Relaxed surfaces of Zr3Sn (Cmcm)

Miller indices refer to the conventional cell with roughly a = 4.3 Å, b = 20.3 Å, c = 4.3 Å. A slab's termination, or an adsorbate's site, needn't be the most stable one. Unless it was free, the lattice is the bulk crystal's, which may come from another functional.

A (010) slab with H added as an adsorbate (HSn8Zr24), relaxed in RPBE with the first 16 atoms held:
33
Lattice="-8.5116 0 0 -4.2558 -8.4371 0 0 0 23.2845" pbc="T T F"
Sn -9.576 -6.328 6.691
Sn -5.32 -6.328 6.691
Zr -7.448 -4.219 6.691
Zr -3.192 -4.219 6.691
Sn -5.32 -2.109 6.691
Sn -1.064 -2.109 6.691
Zr -7.448 0 6.691
Zr -3.192 0 6.691
Zr -9.576 -4.219 9.041
Zr -5.32 -4.219 9.041
Zr -5.32 0 9.041
Zr -1.064 0 9.041
Zr -7.448 -6.328 9.176
Zr -3.192 -6.328 9.176
Zr -7.448 -2.109 9.176
Zr -3.192 -2.109 9.176
Zr -9.576 -6.328 11.479
Zr -5.32 -6.328 11.695
Zr -5.32 -2.172 11.67
Zr -1.064 -2.046 11.67
Zr -7.501 -4.199 11.765
Zr -3.138 -4.199 11.765
Zr -7.394 -0.019 11.765
Zr -3.245 -0.019 11.765
Sn -11.544 -6.328 13.974
Sn -7.607 -6.328 13.974
Sn -7.448 -2.109 14.126
Sn -3.192 -2.109 14.126
Zr -9.576 -4.157 14.182
Zr -5.32 -0.061 14.182
Zr -5.32 -8.217 14.265
Zr -5.32 -4.439 14.265
H -5.32 -6.328 15.263

A (010) slab with H added as an adsorbate (HSn8Zr24), relaxed in RPBE with the first 16 atoms held:
33
Lattice="-8.5116 0 0 -4.2558 -8.4371 0 0 0 23.2845" pbc="T T F"
Sn -9.576 -6.328 6.691
Sn -5.32 -6.328 6.691
Zr -7.448 -4.219 6.691
Zr -3.192 -4.219 6.691
Sn -5.32 -2.109 6.691
Sn -1.064 -2.109 6.691
Zr -7.448 0 6.691
Zr -3.192 0 6.691
Zr -9.576 -4.219 9.041
Zr -5.32 -4.219 9.041
Zr -5.32 0 9.041
Zr -1.064 0 9.041
Zr -7.448 -6.328 9.176
Zr -3.192 -6.328 9.176
Zr -7.448 -2.109 9.176
Zr -3.192 -2.109 9.176
Zr -5.323 -6.364 11.615
Zr -9.574 -6.308 11.594
Zr -5.319 -2.127 11.591
Zr -1.068 -2.074 11.617
Zr -7.45 -4.213 11.719
Zr -3.199 -4.224 11.72
Zr -7.408 0 11.77
Zr -3.229 0 11.804
Sn -7.48 -6.312 14.067
Sn -3.191 -6.319 14.084
Zr -9.587 -4.198 14.129
Zr -5.331 -4.239 14.128
Sn -7.447 -2.119 14.084
Sn -3.225 -2.125 14.066
Zr -1.082 -0.001 14.121
Zr -5.343 0 14.398
H -4.297 -0.008 15.978
